Relaxed structures: Im-3m Mo(111) on F-43m ZnS(111)B

3 cells of Mo(111) on 4 of ZnS(111)B, with [11-2] along [10-1]; the film is strained by −1.5% and −1.5% in the plane and +1.3% along its normal. The learned potential PET-MAD placed the film on the substrate, for up to three pairs of terminations. DFT then relaxed up to 6 Å on each side of the interface, with the rest of the substrate held and the rest of the film rigid, and the same atoms of each slab alone.

The interface (Mo39S32Zn32), relaxed in r2SCAN+rVV10:
103
Lattice="7.595 0 0 3.7975 6.5775 0 0 0 50.4" pbc="T T F"
S 5.033 0.703 7.029
Zn 3.96 1.877 8.622
Zn 9.3 5.765 8.631
Zn 7.683 2.244 9.329
S 2.047 3.372 9.385
Zn 5.662 5.463 9.597
S 7.522 0.006 9.726
S 5.664 3.227 9.723
S 7.532 6.544 9.996
Zn 1.961 3.324 11.813
Zn 7.583 0.013 12.076
Zn 5.701 3.275 12.075
Zn 7.558 6.557 12.252
S 1.864 1.172 12.823
S 7.644 4.317 12.823
S 3.797 4.386 12.803
S 5.692 1.096 12.863
Zn 1.899 1.096 15.154
Zn 5.696 1.096 15.154
Zn 3.798 4.385 15.154
Zn 7.595 4.385 15.154
S 3.798 2.192 15.929
S 7.595 2.192 15.929
S 5.696 5.481 15.929
S 9.494 5.481 15.929
Zn 3.798 2.192 18.255
Zn 7.595 2.192 18.255
Zn 5.696 5.481 18.255
Zn 9.494 5.481 18.255
S 0 0 19.03
S 3.798 0 19.03
S 1.899 3.289 19.03
S 5.696 3.289 19.03
Zn 0 0 21.355
Zn 3.798 0 21.355
Zn 1.899 3.289 21.355
Zn 5.696 3.289 21.355
S 1.899 1.096 22.131
S 5.696 1.096 22.131
S 3.798 4.385 22.131
S 7.595 4.385 22.131
Zn 1.899 1.096 24.456
Zn 5.696 1.096 24.456
Zn 3.798 4.385 24.456
Zn 7.595 4.385 24.456
S 3.798 2.192 25.231
S 7.595 2.192 25.231
S 5.696 5.481 25.231
S 9.494 5.481 25.231
Zn 3.727 2.128 27.535
Zn 7.685 2.168 27.536
Zn 5.671 5.576 27.536
Zn 9.492 5.483 27.621
S 5.694 3.291 28.047
S 7.595 0.034 28.415
S 1.923 3.272 28.414
S 7.564 6.565 28.414
Zn 5.691 3.295 30.223
Zn 0.459 0.232 30.771
Zn 3.368 0.294 30.767
Zn 1.857 2.771 30.768
S 5.616 1.135 31.329
S 7.602 4.305 31.327
S 3.858 4.439 31.329
Mo 1.899 1.095 32.833
Mo 5.693 3.293 32.837
Mo 9.488 5.482 32.8
Mo 4.391 1.097 33.557
Mo 8.242 3.263 33.558
Mo 4.442 5.516 33.557
Mo 6.954 1.103 34.511
Mo 3.164 3.293 34.513
Mo 6.955 5.481 34.512
Mo 9.49 5.483 35.345
Mo 1.894 1.099 35.435
Mo 5.691 3.289 35.374
Mo 4.425 1.094 36.328
Mo 8.227 3.287 36.329
Mo 4.428 5.484 36.328
Mo 6.949 1.094 37.228
Mo 3.165 3.298 37.228
Mo 6.966 5.473 37.228
Mo 1.895 1.097 38.155
Mo 5.692 3.289 38.155
Mo 9.49 5.482 38.155
Mo 4.427 1.096 39.117
Mo 8.225 3.288 39.117
Mo 4.427 5.481 39.117
Mo 6.96 1.096 40.016
Mo 3.162 3.289 40.016
Mo 6.96 5.481 40.016
Mo 1.897 1.095 40.928
Mo 5.695 3.287 40.928
Mo 9.492 5.479 40.928
Mo 4.429 1.096 41.927
Mo 8.227 3.288 41.927
Mo 4.429 5.481 41.927
Mo 6.96 1.096 42.692
Mo 3.163 3.289 42.692
Mo 6.96 5.481 42.692
Mo 1.898 1.095 43.416
Mo 5.695 3.287 43.416
Mo 9.493 5.479 43.416

The strained slab of Im-3m Mo(111) alone (Mo39), relaxed in r2SCAN+rVV10:
39
Lattice="7.595 0 0 3.7975 6.5775 0 0 0 24" pbc="T T F"
Mo 1.888 1.109 6.725
Mo 5.685 3.302 6.725
Mo 9.483 5.494 6.725
Mo 4.422 1.105 7.472
Mo 8.219 3.297 7.472
Mo 4.422 5.49 7.472
Mo 6.953 1.106 8.221
Mo 3.155 3.299 8.221
Mo 6.953 5.491 8.221
Mo 1.892 1.102 9.221
Mo 5.689 3.294 9.221
Mo 9.487 5.487 9.221
Mo 4.422 1.104 10.12
Mo 8.22 3.297 10.12
Mo 4.422 5.489 10.12
Mo 6.956 1.101 11.07
Mo 3.159 3.293 11.07
Mo 6.956 5.486 11.07
Mo 1.891 1.103 11.991
Mo 5.689 3.296 11.991
Mo 9.486 5.488 11.991
Mo 4.424 1.102 12.953
Mo 8.221 3.294 12.953
Mo 4.424 5.487 12.953
Mo 6.956 1.103 13.852
Mo 3.159 3.295 13.852
Mo 6.956 5.488 13.852
Mo 1.893 1.101 14.765
Mo 5.691 3.293 14.765
Mo 9.489 5.486 14.765
Mo 4.425 1.102 15.764
Mo 8.223 3.294 15.764
Mo 4.425 5.487 15.764
Mo 6.957 1.103 16.529
Mo 3.159 3.295 16.529
Mo 6.957 5.488 16.529
Mo 1.894 1.101 17.252
Mo 5.692 3.293 17.252
Mo 9.489 5.486 17.252
